Relaxed structures from a DFT study of interstitial O in amorphous In-Ga-Zn oxide (In:Ga:Zn = 2:3:1)

They can include metastable forms and reference structures, such as a clean host or a free molecule. Learned potentials proposed many of the starting structures, and made any amorphous part.

A periodic cell (Ga36In24O103Zn12), relaxed in r2SCAN:
175
Lattice="12.9819 0 0 0 12.9819 0 0 0 12.9819" pbc="T T T"
O 10.517 10.77 0.029
O 0.349 9.44 0.16
Ga 8.604 4.744 0.33
Ga 2.876 3.184 0.598
O 7.068 3.834 0.843
O 3.61 9.037 0.766
O 2.059 11.804 0.778
O 7.059 10.853 0.917
Ga 8.872 10.629 1.021
In 1.151 0.696 1.144
O 12.881 2.412 1.132
O 1.754 4.614 1.149
Ga 0.336 6.02 1.054
O 6.602 7.918 1.052
O 11.745 7.184 1.195
O 10.081 4.205 1.286
In 11.441 9.209 1.262
In 6.803 12.91 1.343
O 4.282 4.167 1.416
Ga 3.218 5.787 1.368
O 9.32 8.856 1.432
Zn 1.74 9.051 1.536
In 3.895 11.039 1.493
Ga 4.999 8.305 1.83
O 10.349 1.104 1.936
O 1.653 7.146 1.853
O 2.804 1.844 1.98
O 4.881 12.691 2.198
Ga 5.867 3.931 2.251
Ga 8.002 7.851 2.262
Ga 9.871 2.816 2.473
O 4.303 6.775 2.5
Ga 12.83 3.396 2.638
O 12.562 5.196 2.591
O 8.505 6.099 2.571
In 10.643 6.135 2.616
O 9.741 11.227 2.628
O 5.065 9.791 2.903
O 12.649 9.924 2.918
Ga 4.2 1.215 2.989
O 7.967 0.377 3.074
O 5.717 2.276 3.147
O 2.502 10.308 3.121
O 0.796 0.006 3.171
Ga 9.78 12.931 3.276
O 8.347 3.131 3.503
Ga 0.938 11.183 3.507
O 11.263 3.067 3.695
O 6.182 5.045 3.652
Zn 1.594 7.104 3.806
O 7.91 8.791 3.834
O 10.765 7.946 3.926
O 0.982 2.894 4.009
Zn 9.445 9.916 4.04
Ga 8.007 4.906 4.136
Ga 7.191 1.659 4.166
O 2.468 5.457 4.278
Ga 1.506 1.194 4.433
Ga 3.992 9.795 4.411
In 4.468 6.206 4.505
Ga 12.13 9.067 4.545
O 3.349 0.995 4.628
O 9.886 5.376 4.638
O 3.313 8.101 4.795
O 6.029 0.243 4.901
O 10.536 0.187 4.952
O 0.491 7.994 5.125
Ga 11.159 4.141 5.204
Ga 1.379 4.319 5.153
O 0.6 11.017 5.336
O 6.114 7.327 5.417
O 10.914 10.232 5.372
Zn 10.002 7.148 5.54
Ga 7.164 8.844 5.535
O 5.646 10.106 5.538
O 12.705 5.026 5.676
O 8.151 10.696 5.744
Zn 12.017 12.126 5.731
Ga 6.657 11.745 5.761
O 7.827 1.924 5.942
O 0.816 0.546 6.023
O 7.528 4.72 6.016
O 3.132 10.617 6.041
In 4.694 0.972 6.362
O 4.643 5.29 6.406
In 2.081 8.569 6.418
Ga 1.858 11.974 6.524
In 9.708 1.356 6.552
O 2.129 3.431 6.551
Ga 6.351 5.997 6.63
O 8.597 8.068 6.585
O 10.649 3.213 6.679
Ga 7.203 3.221 7.136
In 9.777 10.682 7.111
O 1.854 6.473 7.336
O 10.905 7.084 7.315
O 3.042 0.359 7.447
O 5.806 12.241 7.367
O 5.473 2.548 7.465
In 12.758 6.237 7.52
In 4.734 10.27 7.53
O 9.408 12.643 7.672
In 1.412 1.917 7.795
In 3.188 4.865 7.771
O 11.759 11.41 7.825
O 3.713 8.483 8.026
O 0.748 8.868 8.016
O 12.378 1.565 8.197
Ga 9.409 7.707 8.237
O 6.408 9.256 8.33
O 1.479 11.592 8.309
Ga 11.423 3.182 8.435
O 6.579 6.333 8.354
O 7.946 3.578 8.729
O 12.769 4.452 8.666
Ga 0.114 10.437 8.694
O 10.025 1.946 8.94
O 9.529 9.525 8.888
In 11.054 0.106 9.013
O 2.92 3.296 9.1
In 2.189 7.623 9.207
Zn 4.779 2.605 9.305
O 4.138 11.253 9.286
Zn 5.764 12.532 9.312
Ga 2.75 12.671 9.305
In 5.369 7.684 9.351
Zn 7.606 9.865 9.616
O 3.719 6.132 9.658
O 8.974 6.746 9.732
O 0.306 6.813 9.72
O 1.659 1.137 9.755
O 10.4 4.241 9.886
In 7.41 5.177 9.892
O 4.485 0.807 10.085
O 7.06 11.642 10.424
Ga 9.294 2.691 10.492
Ga 0.003 5.133 10.547
O 12.555 10.279 10.492
O 5.634 3.894 10.554
O 10.045 12.177 10.646
O 7.812 1.5 10.738
Ga 2.11 2.657 10.775
O 11.06 5.048 10.928
O 2.271 8.888 10.945
Ga 3.678 10.41 10.899
O 5.018 9.073 11.022
In 10.26 10.043 10.976
O 2.411 11.819 11.026
O 6.146 6.492 11.053
Ga 8.308 12.789 11.117
O 0.47 3.462 11.151
Ga 4.375 5.206 11.227
Ga 10.016 6.645 11.253
In 0.131 8.149 11.447
O 11.011 8.151 11.403
O 8.092 9.334 11.456
O 8.334 3.995 11.551
O 10.537 1.953 11.795
O 3.309 3.742 11.788
In 6.609 2.734 12.017
In 3.957 0.315 12.104
Zn 3.695 8.038 12.09
Zn 6.43 10.411 12.07
In 0.727 11.277 12.117
O 0.317 6.17 12.18
Zn 7.273 7.616 12.195
Zn 12.167 2.725 12.348
O 4.651 11.331 12.375
O 2.336 1.58 12.455
O 3.805 6.288 12.641
O 8.843 6.442 12.644
O 12.64 12.911 12.767
In 10.623 0.179 12.967
O 5.701 1.169 12.975
O 8.556 12.76 12.973

A periodic cell (Ga36In24O103Zn12), relaxed in HSE06:
175
Lattice="12.9819 0 0 0 12.9819 0 0 0 12.9819" pbc="T T T"
In 10.638 0.187 0.009
O 10.524 10.754 0.023
O 0.339 9.437 0.15
Ga 8.604 4.744 0.315
Ga 2.875 3.192 0.6
O 7.062 3.845 0.828
O 3.623 9.044 0.766
O 2.037 11.776 0.789
O 7.062 10.862 0.897
Ga 8.875 10.638 1.006
In 1.177 0.683 1.139
O 12.912 2.394 1.145
O 1.763 4.629 1.138
Ga 0.335 6.032 1.061
O 6.603 7.923 1.07
O 11.745 7.199 1.225
O 10.059 4.218 1.296
In 11.44 9.213 1.264
In 6.801 12.899 1.332
O 4.279 4.167 1.426
Ga 3.228 5.79 1.359
O 9.323 8.873 1.448
Zn 1.747 9.051 1.512
In 3.882 11.044 1.494
Ga 4.998 8.31 1.841
O 10.341 1.12 1.936
O 1.65 7.152 1.856
O 2.811 1.843 1.969
Ga 5.87 3.929 2.242
O 4.874 12.697 2.173
Ga 8.008 7.866 2.273
Ga 9.866 2.831 2.478
O 4.287 6.785 2.509
Ga 12.83 3.385 2.643
O 12.543 5.177 2.564
O 8.518 6.125 2.606
In 10.644 6.141 2.626
O 9.717 11.24 2.623
O 5.041 9.799 2.908
O 12.616 9.948 2.922
O 7.956 0.392 3.048
Ga 4.204 1.217 2.979
O 5.714 2.277 3.145
O 2.49 10.297 3.119
O 0.826 0.004 3.164
Ga 9.766 12.94 3.258
O 8.338 3.136 3.494
Ga 0.934 11.181 3.499
O 6.178 5.046 3.637
O 11.262 3.066 3.695
Zn 1.62 7.116 3.812
O 7.901 8.806 3.84
O 10.767 7.935 3.946
O 0.983 2.895 4.015
Zn 9.432 9.936 4.046
Ga 8 4.909 4.132
Ga 7.184 1.656 4.155
O 2.465 5.459 4.304
Ga 1.519 1.194 4.426
Ga 3.978 9.785 4.418
In 4.466 6.195 4.504
Ga 12.121 9.069 4.541
O 3.362 1.007 4.621
O 9.887 5.359 4.645
O 3.315 8.095 4.814
O 6.045 0.23 4.912
O 10.53 0.19 4.928
O 0.505 8.03 5.111
Ga 11.159 4.133 5.208
Ga 1.372 4.317 5.163
O 0.598 11.041 5.326
O 6.106 7.314 5.414
O 10.906 10.231 5.381
Zn 10.002 7.129 5.55
Ga 7.161 8.825 5.537
O 5.641 10.087 5.549
O 12.698 5.021 5.685
Zn 12.001 12.113 5.718
O 8.145 10.683 5.774
Ga 6.646 11.72 5.767
O 7.837 1.933 5.918
O 0.835 0.556 6.018
O 7.503 4.719 6.001
O 3.125 10.607 6.044
In 4.695 0.948 6.354
O 4.626 5.291 6.408
In 2.077 8.557 6.429
In 9.708 1.357 6.508
Ga 1.853 11.972 6.522
O 2.095 3.444 6.582
Ga 6.336 5.992 6.633
O 8.578 8.028 6.586
O 10.664 3.185 6.678
Ga 7.192 3.216 7.114
In 9.779 10.695 7.117
O 10.918 7.092 7.321
O 3.046 0.348 7.437
O 5.476 2.517 7.44
O 1.833 6.475 7.355
O 5.792 12.217 7.363
In 12.749 6.218 7.538
In 4.722 10.253 7.536
O 9.435 12.666 7.636
In 1.41 1.896 7.78
In 3.174 4.878 7.77
O 11.749 11.406 7.837
O 3.704 8.478 8.03
O 0.769 8.886 8.029
O 12.387 1.56 8.216
Ga 9.413 7.708 8.229
O 1.457 11.615 8.305
Ga 11.422 3.168 8.442
O 6.542 6.319 8.357
O 6.383 9.253 8.357
O 7.915 3.58 8.704
O 12.74 4.459 8.683
Ga 0.114 10.444 8.701
O 9.52 9.526 8.871
In 11.043 0.112 8.997
O 10.041 1.954 8.98
O 2.955 3.328 9.106
In 2.185 7.632 9.214
Zn 4.797 2.608 9.287
O 4.119 11.248 9.283
Zn 5.757 12.51 9.307
Ga 2.743 12.666 9.301
In 5.362 7.679 9.361
Zn 7.608 9.865 9.617
O 1.694 1.163 9.735
O 3.713 6.149 9.671
O 8.97 6.734 9.709
O 0.317 6.814 9.731
O 10.415 4.237 9.918
In 7.404 5.167 9.873
O 4.502 0.806 10.079
O 7.066 11.65 10.426
Ga 9.34 2.682 10.546
O 12.557 10.277 10.495
O 5.64 3.888 10.569
Ga 12.976 5.143 10.561
O 10.047 12.16 10.617
O 7.858 1.5 10.783
Ga 2.135 2.676 10.762
O 11.05 5.059 10.911
Ga 3.663 10.414 10.9
O 6.155 6.49 11.041
O 2.269 8.882 10.951
O 5.009 9.083 11.024
In 10.261 10.041 10.976
O 2.392 11.815 11.02
O 0.495 3.478 11.149
Ga 8.328 12.778 11.123
Ga 4.379 5.205 11.222
Ga 10.002 6.649 11.233
O 11.006 8.148 11.365
In 0.119 8.151 11.444
O 8.341 3.996 11.545
O 8.097 9.336 11.453
O 10.574 1.951 11.834
O 3.319 3.743 11.795
In 6.627 2.735 12.011
In 3.988 0.331 12.084
Zn 3.697 8.039 12.092
Zn 6.417 10.419 12.06
In 0.72 11.272 12.119
O 0.294 6.185 12.191
Zn 7.271 7.611 12.204
O 2.364 1.573 12.448
Zn 12.226 2.704 12.353
O 4.629 11.346 12.371
O 3.827 6.288 12.641
O 8.845 6.44 12.633
O 12.644 12.899 12.783
O 5.735 1.16 12.957
O 8.59 12.729 12.976

A periodic cell (Ga36In24O103Zn12, charge -1, net moment 1 μB), relaxed in r2SCAN:
175
Lattice="12.9819 0 0 0 12.9819 0 0 0 12.9819" pbc="T T T"
O 10.587 10.751 0.001
O 0.18 9.325 0.071
Ga 8.603 4.909 0.347
Ga 2.897 2.993 0.599
O 1.618 6.882 0.704
O 3.676 9.023 0.743
O 7.172 3.82 0.819
Ga 8.913 10.67 0.886
O 7.091 10.861 0.907
O 6.587 7.881 1.024
O 1.905 11.451 1.032
O 4.383 4.035 1.136
Ga 0.425 5.524 1.15
Ga 3.248 5.683 1.075
Zn 1.76 8.787 1.109
In 1.157 0.531 1.154
O 12.955 2.346 1.196
O 11.831 7.266 1.207
O 10.061 4.298 1.328
O 1.901 4.393 1.345
In 6.89 12.934 1.269
O 9.309 8.889 1.381
In 11.412 9.304 1.43
In 3.931 10.993 1.607
Ga 4.975 8.189 1.818
O 10.368 1.158 1.894
O 2.849 1.654 1.977
Ga 5.876 3.869 2.144
O 5.002 12.681 2.11
Ga 7.993 7.937 2.224
Ga 9.77 2.84 2.399
O 4.006 6.745 2.398
O 8.479 6.16 2.468
In 10.658 6.171 2.543
O 9.766 11.218 2.57
O 12.521 5.05 2.691
Ga 12.686 3.189 2.756
O 8.018 0.401 3.044
Ga 4.269 1.096 3.02
O 1.433 9.013 2.993
O 5.065 9.585 2.969
O 5.72 2.262 3.106
O 12.499 10.122 3.053
O 0.77 12.9 3.186
Ga 9.84 12.932 3.176
O 8.266 3.178 3.436
Ga 1.206 11.047 3.422
O 6.084 5.106 3.469
O 3.048 11.157 3.608
O 11.095 2.998 3.755
O 10.904 7.949 3.875
O 7.973 8.809 3.855
Ga 7.908 4.966 4.016
Zn 1.572 7.372 4.013
Ga 7.187 1.655 4.123
O 0.915 2.797 4.077
Zn 9.362 10.13 4.138
O 2.224 5.608 4.248
Ga 1.571 1.095 4.363
In 4.308 6.181 4.386
Ga 4.052 9.856 4.518
O 9.769 5.466 4.561
O 3.401 1.134 4.655
Ga 12.163 9.133 4.683
O 10.668 0.115 4.83
O 6.005 0.239 4.868
O 3.284 8.163 4.921
Ga 10.992 4.226 5.149
Ga 1.263 4.323 5.091
O 6.006 7.229 5.286
O 0.695 10.851 5.311
Zn 9.896 7.294 5.404
O 10.882 10.239 5.443
O 0.357 7.954 5.502
Ga 7.054 8.718 5.451
O 12.58 5.016 5.598
O 5.74 10.098 5.593
Zn 12.173 12.087 5.645
O 8.304 11.005 5.694
Ga 6.691 11.786 5.773
O 7.884 1.878 5.866
O 7.385 4.67 5.866
O 0.914 0.409 5.965
In 9.843 1.348 6.271
O 4.436 5.228 6.257
O 3.211 10.521 6.264
In 4.712 0.968 6.368
Ga 6.16 5.877 6.516
O 8.458 8.083 6.506
Ga 1.918 11.867 6.525
O 10.428 3.304 6.622
O 1.984 3.531 6.561
In 2.121 8.6 6.659
Ga 7.289 3.195 7.063
In 12.697 6.466 7.195
O 10.822 7.248 7.173
In 9.821 10.934 7.158
O 5.551 2.528 7.438
O 5.84 12.246 7.381
O 3.073 0.32 7.454
O 1.77 6.539 7.532
In 1.446 1.845 7.67
In 4.799 10.258 7.66
O 9.518 12.941 7.732
O 12.327 1.642 7.766
In 3.084 4.915 7.797
O 11.819 11.558 7.768
Ga 9.358 7.85 8.135
Ga 11.479 3.265 8.185
O 6.276 6.187 8.247
O 3.664 8.512 8.242
O 0.638 8.806 8.224
O 1.526 11.492 8.313
O 6.462 9.233 8.388
O 12.5 4.734 8.499
O 8.039 3.658 8.608
Ga 0.054 10.475 8.718
O 9.53 9.645 8.823
In 11.175 0.301 9.031
O 2.9 3.24 9.047
Zn 4.772 2.616 9.233
Ga 2.719 12.619 9.329
Zn 5.783 12.588 9.325
O 10.466 2.293 9.355
In 5.363 7.677 9.379
O 4.184 11.301 9.368
O 8.878 6.805 9.536
In 2.039 7.639 9.488
O 1.553 1.065 9.643
O 3.655 6.097 9.656
Zn 7.644 9.928 9.664
In 7.363 5.205 9.751
O 4.487 0.857 10.066
Ga 12.621 4.926 10.433
O 0.545 6.563 10.447
O 12.427 10.593 10.438
O 7.124 11.762 10.419
O 5.577 3.887 10.548
O 10.74 4.856 10.622
Ga 1.967 2.586 10.696
O 10.163 12.337 10.657
O 8.085 1.663 10.815
Ga 9.605 2.978 10.801
O 0.255 3.236 10.837
O 6.345 6.629 10.932
Ga 9.966 6.485 11.019
In 10.407 10.015 10.972
Ga 3.723 10.431 10.979
Ga 4.188 5.043 11.116
O 2.458 9 11.066
O 5.185 9.167 11.066
O 2.428 11.864 11.107
Ga 8.416 12.894 11.081
O 11.027 7.989 11.163
O 8.336 4.178 11.501
O 8.228 9.465 11.476
O 3.018 3.759 11.753
In 6.72 2.795 11.959
In 4.06 0.341 12.078
Zn 7.396 7.711 12.135
Zn 3.89 8.014 12.055
Zn 6.453 10.457 12.078
In 0.728 11.102 12.086
O 10.586 2.224 12.189
In 12.772 7.417 12.197
O 2.352 1.488 12.437
O 4.103 6.229 12.515
O 4.653 11.367 12.454
Zn 12.203 3.189 12.567
O 12.524 5.189 12.56
O 8.939 6.539 12.578
O 12.708 12.78 12.794
In 10.737 0.265 12.895
O 5.813 1.202 12.888
O 8.66 12.725 12.958

A periodic cell (Ga36In24O103Zn12, charge -1, net moment 1 μB), relaxed in HSE06:
175
Lattice="12.9819 0 0 0 12.9819 0 0 0 12.9819" pbc="T T T"
O 10.588 10.73 0.001
O 0.179 9.321 0.054
Ga 8.608 4.883 0.301
Ga 2.902 2.991 0.607
O 1.621 6.88 0.715
O 7.162 3.829 0.792
O 3.682 9.029 0.754
Ga 8.926 10.675 0.895
O 7.109 10.879 0.885
O 6.593 7.893 1.045
O 1.912 11.461 1.011
In 1.167 0.526 1.149
Ga 0.434 5.525 1.146
Ga 3.257 5.684 1.078
Zn 1.759 8.785 1.091
O 12.968 2.343 1.191
O 4.379 4.034 1.153
O 11.818 7.272 1.207
O 10.036 4.314 1.33
O 1.907 4.396 1.335
In 6.887 12.929 1.262
O 9.318 8.902 1.41
In 11.421 9.303 1.419
In 3.916 10.998 1.613
Ga 4.977 8.197 1.829
O 10.354 1.176 1.886
O 2.842 1.655 1.984
Ga 5.884 3.868 2.137
O 4.995 12.681 2.097
Ga 7.999 7.951 2.244
Ga 9.77 2.857 2.402
O 4.021 6.743 2.402
O 8.492 6.192 2.533
In 10.655 6.173 2.544
O 9.758 11.239 2.572
Ga 12.703 3.193 2.745
O 12.514 5.05 2.672
O 8.008 0.412 3.024
Ga 4.268 1.097 3.01
O 1.427 9.01 2.99
O 5.047 9.593 2.975
O 5.716 2.26 3.098
O 12.514 10.081 3.055
O 0.781 12.898 3.179
Ga 9.83 12.951 3.163
O 8.26 3.181 3.425
Ga 1.193 11.049 3.445
O 6.083 5.091 3.47
O 3.034 11.141 3.607
O 11.11 2.999 3.732
O 10.901 7.915 3.895
O 7.955 8.841 3.86
Ga 7.906 4.965 4.019
Zn 1.567 7.368 4.045
Ga 7.176 1.653 4.11
O 0.925 2.798 4.07
Zn 9.344 10.159 4.144
O 2.232 5.601 4.26
Ga 1.578 1.094 4.356
In 4.308 6.175 4.385
Ga 4.038 9.85 4.525
O 3.408 1.124 4.647
O 9.777 5.429 4.578
Ga 12.138 9.111 4.681
O 10.648 0.129 4.821
O 6.016 0.232 4.878
O 3.275 8.162 4.938
Ga 11.011 4.2 5.143
Ga 1.276 4.31 5.095
O 5.997 7.226 5.278
O 0.691 10.877 5.316
Zn 9.888 7.252 5.414
O 10.879 10.241 5.439
O 0.353 7.967 5.515
Ga 7.047 8.709 5.451
O 12.591 5.005 5.592
O 5.732 10.087 5.603
Zn 12.159 12.093 5.645
O 8.302 11.014 5.715
O 7.871 1.901 5.848
Ga 6.678 11.768 5.779
O 7.366 4.681 5.866
O 0.92 0.426 5.961
In 9.797 1.333 6.257
O 4.423 5.246 6.266
O 3.198 10.519 6.274
In 4.71 0.951 6.358
Ga 6.147 5.888 6.518
O 8.448 8.062 6.505
Ga 1.909 11.874 6.526
O 10.485 3.242 6.602
O 1.973 3.533 6.581
In 2.121 8.596 6.674
Ga 7.255 3.203 7.048
In 12.691 6.444 7.181
O 10.833 7.249 7.175
In 9.825 10.925 7.157
O 3.077 0.317 7.446
O 5.535 2.511 7.417
O 5.825 12.233 7.378
O 1.749 6.542 7.548
In 1.469 1.835 7.674
In 4.783 10.254 7.665
O 9.52 12.932 7.712
O 12.374 1.625 7.847
In 3.075 4.932 7.798
O 11.803 11.553 7.776
Ga 9.363 7.843 8.126
Ga 11.499 3.24 8.185
O 6.267 6.203 8.245
O 3.66 8.509 8.246
O 0.669 8.834 8.237
O 1.501 11.53 8.312
O 6.438 9.243 8.4
O 12.475 4.737 8.494
O 7.992 3.663 8.594
Ga 0.053 10.488 8.726
O 9.526 9.636 8.806
In 11.149 0.3 9.02
O 2.926 3.277 9.051
Zn 4.78 2.616 9.228
O 10.443 2.293 9.332
Ga 2.717 12.609 9.333
Zn 5.785 12.573 9.322
In 5.358 7.684 9.381
O 4.173 11.299 9.37
O 8.89 6.787 9.519
In 2.033 7.645 9.497
O 1.617 1.092 9.646
In 7.354 5.215 9.738
O 3.65 6.108 9.662
Zn 7.651 9.926 9.658
O 4.52 0.859 10.075
Ga 12.62 4.939 10.422
O 12.42 10.587 10.444
O 7.135 11.765 10.421
O 0.536 6.578 10.452
O 5.583 3.89 10.555
O 10.749 4.86 10.635
O 10.166 12.336 10.645
Ga 1.992 2.609 10.691
O 8.098 1.656 10.831
Ga 9.612 2.967 10.793
O 0.284 3.264 10.829
O 6.352 6.641 10.916
Ga 9.962 6.483 11.011
In 10.409 10.005 10.981
Ga 3.718 10.429 10.984
Ga 4.187 5.044 11.112
O 2.48 8.984 11.067
O 5.19 9.174 11.071
O 2.41 11.845 11.098
Ga 8.428 12.887 11.09
O 11.019 7.984 11.168
O 8.34 4.166 11.478
O 8.241 9.462 11.465
O 3.039 3.75 11.76
In 6.722 2.788 11.944
In 4.075 0.345 12.069
Zn 7.396 7.711 12.143
Zn 3.909 8.015 12.066
Zn 6.454 10.473 12.065
In 0.714 11.11 12.088
O 10.614 2.227 12.168
In 12.755 7.41 12.202
O 2.379 1.482 12.448
O 4.64 11.378 12.45
O 4.105 6.223 12.515
Zn 12.233 3.194 12.553
O 12.531 5.2 12.562
O 8.93 6.524 12.566
O 12.696 12.769 12.82
In 10.741 0.292 12.902
O 5.832 1.195 12.88
O 8.683 12.729 12.959

A periodic cell (Ga36In24O103Zn12, charge -2), relaxed in r2SCAN:
175
Lattice="12.9819 0 0 0 12.9819 0 0 0 12.9819" pbc="T T T"
O 10.575 10.749 0.031
O 0.189 9.317 0.164
Ga 8.61 4.925 0.381
Ga 2.888 2.97 0.646
O 1.644 6.831 0.629
O 3.69 9.016 0.748
O 7.162 3.839 0.821
Ga 8.89 10.586 0.861
O 7.07 10.838 0.864
O 6.589 7.869 1.033
Ga 0.405 5.532 1.104
Ga 3.243 5.661 1.085
O 11.84 7.25 1.147
In 1.109 0.559 1.188
O 12.931 2.362 1.219
O 4.365 4.011 1.196
Zn 1.782 8.673 1.171
O 1.842 11.436 1.197
In 6.885 12.913 1.231
O 10.09 4.281 1.308
O 1.878 4.377 1.34
O 9.33 8.837 1.379
In 11.45 9.289 1.603
In 3.952 10.974 1.639
Ga 4.978 8.177 1.83
O 10.36 1.158 1.86
O 2.808 1.646 2.084
O 5.001 12.69 2.097
Ga 5.893 3.9 2.166
Ga 8.002 7.907 2.225
Ga 9.794 2.843 2.402
O 8.502 6.124 2.406
O 4.014 6.726 2.401
In 10.687 6.195 2.535
O 9.562 11.206 2.565
O 12.538 5.08 2.677
Ga 12.705 3.232 2.773
O 7.961 0.463 2.991
Ga 4.32 1.107 3.032
O 1.38 8.981 2.987
O 5.053 9.573 2.989
O 5.736 2.299 3.132
O 12.291 10.517 3.1
Ga 1.228 10.91 3.129
Ga 9.739 12.923 3.079
O 0.731 12.951 3.245
O 8.296 3.202 3.445
O 6.123 5.144 3.479
O 3.031 11.179 3.625
O 11.071 8.004 3.735
O 11.108 3.03 3.771
O 7.979 8.752 3.868
Ga 7.949 4.99 4.03
Zn 1.57 7.419 4.017
Ga 7.199 1.685 4.146
O 0.94 2.843 4.085
Zn 9.324 10.145 4.158
Ga 1.697 1.172 4.306
O 2.222 5.647 4.276
In 4.302 6.207 4.411
Ga 4.008 9.856 4.53
O 9.786 5.563 4.554
O 10.635 0.092 4.697
O 3.487 1.193 4.677
Ga 12.3 9.33 4.668
Zn 12.415 12.381 4.764
O 6.033 0.253 4.901
O 3.329 8.154 4.982
Ga 1.267 4.362 5.119
Ga 10.978 4.299 5.151
O 6.004 7.211 5.318
O 0.577 10.863 5.28
Zn 10.035 7.547 5.352
O 0.364 8.007 5.538
Ga 7.046 8.703 5.47
O 10.735 9.902 5.516
O 12.583 5.049 5.606
O 5.724 10.098 5.604
O 8.311 11.016 5.716
Ga 6.698 11.779 5.795
O 0.973 0.443 5.88
O 7.962 1.871 5.859
O 7.409 4.642 5.875
In 9.951 1.347 6.207
O 4.45 5.184 6.252
O 3.142 10.522 6.279
In 4.717 0.947 6.412
Ga 6.175 5.839 6.521
O 8.448 8.047 6.494
Ga 1.777 11.819 6.497
O 10.446 3.323 6.604
O 1.984 3.537 6.575
In 2.125 8.569 6.684
Ga 7.355 3.164 7.075
In 9.927 10.941 7.129
In 12.701 6.503 7.204
O 10.812 7.222 7.169
O 5.82 12.226 7.4
O 3.053 0.321 7.478
O 5.613 2.493 7.464
O 1.78 6.52 7.549
O 12.337 1.65 7.719
In 1.453 1.826 7.651
In 4.761 10.258 7.659
O 9.568 12.96 7.658
In 3.103 4.907 7.803
O 11.755 11.474 8.037
Ga 9.352 7.845 8.113
Ga 11.5 3.274 8.169
O 6.234 6.143 8.26
O 3.66 8.505 8.271
O 0.651 8.775 8.277
O 1.476 11.493 8.319
O 6.431 9.24 8.395
O 12.513 4.744 8.509
O 8.081 3.664 8.622
O 9.506 9.635 8.814
Ga 0.054 10.424 8.82
In 11.175 0.296 9.015
O 2.928 3.237 9.057
Zn 4.8 2.609 9.239
O 10.497 2.288 9.342
Ga 2.678 12.596 9.326
Zn 5.756 12.57 9.339
In 5.365 7.674 9.38
O 4.143 11.294 9.388
O 8.863 6.793 9.517
In 2.042 7.612 9.516
Zn 7.667 9.924 9.636
O 1.553 1.069 9.659
O 3.65 6.081 9.68
In 7.363 5.201 9.759
O 4.492 0.859 10.083
O 7.11 11.748 10.415
Ga 12.613 4.922 10.452
O 0.536 6.562 10.473
O 5.593 3.884 10.555
O 10.725 4.834 10.596
O 12.469 10.458 10.561
Ga 1.976 2.595 10.689
O 10.152 12.331 10.668
O 8.072 1.661 10.773
Ga 9.609 2.979 10.774
O 0.267 3.233 10.847
O 6.347 6.639 10.933
Ga 9.954 6.466 10.994
In 10.401 10.007 10.985
Ga 3.69 10.416 11.001
Ga 4.194 5.02 11.128
O 11.005 7.972 11.115
O 2.454 8.97 11.098
O 5.166 9.168 11.075
O 2.388 11.844 11.144
Ga 8.401 12.894 11.064
O 8.343 4.167 11.513
O 8.224 9.463 11.479
O 3.052 3.708 11.774
In 6.741 2.79 11.966
Zn 6.43 10.445 12.046
In 4.055 0.343 12.077
Zn 7.404 7.712 12.138
Zn 3.898 7.984 12.072
O 10.587 2.187 12.152
In 12.743 7.477 12.179
In 0.71 11.071 12.167
O 2.35 1.462 12.515
O 12.49 5.165 12.535
O 4.136 6.197 12.535
O 4.613 11.367 12.48
Zn 12.171 3.178 12.573
O 8.936 6.53 12.555
O 12.707 12.777 12.816
In 10.715 0.22 12.861
O 5.799 1.215 12.889
O 8.624 12.75 12.933
